Relaxed structures from a DFT study of gaseous RuI(CO)3; name: tricarbonyliodoruthenium

They can include metastable forms and fragments. An ion may have rearranged or come apart. Learned potentials proposed many of the starting structures.

The neutral form of RuI(CO)3 (3 C, 1 I, 3 O and 1 Ru atoms, doublet), relaxed in ωB97X-D3(BJ):
8
pbc="F F F"
Ru -0.042 0.186 0.086
I -0.58 2.536 1.16
C 1.75 0.355 0.88
O 2.773 0.468 1.344
C 0.343 -1.493 -0.689
O 0.575 -2.504 -1.158
C -1.881 0.21 -0.616
O -2.938 0.241 -1.008

The cation of RuI(CO)3 (3 C, 1 I, 3 O and 1 Ru atoms, charge +1, singlet), relaxed in ωB97X-D3(BJ):
8
pbc="F F F"
Ru 0.217 0.607 -0.497
I 0.043 3.057 -0.138
C 0.941 0.067 1.136
O 1.359 -0.221 2.139
C 0.596 -1.154 -1.32
O 0.812 -2.148 -1.795
C -1.473 0.047 0.058
O -2.495 -0.256 0.417

The anion of RuI(CO)3 (3 C, 1 I, 3 O and 1 Ru atoms, charge -1, singlet), relaxed in ωB97X-D3(BJ):
8
pbc="F F F"
Ru 0.063 0.411 -0.184
I -0.299 2.983 0.487
C 1.545 0.204 0.984
O 2.325 -0.023 1.8
C 0.419 -1.223 -0.923
O 0.655 -2.243 -1.419
C -1.798 0.092 -0.391
O -2.91 -0.201 -0.354
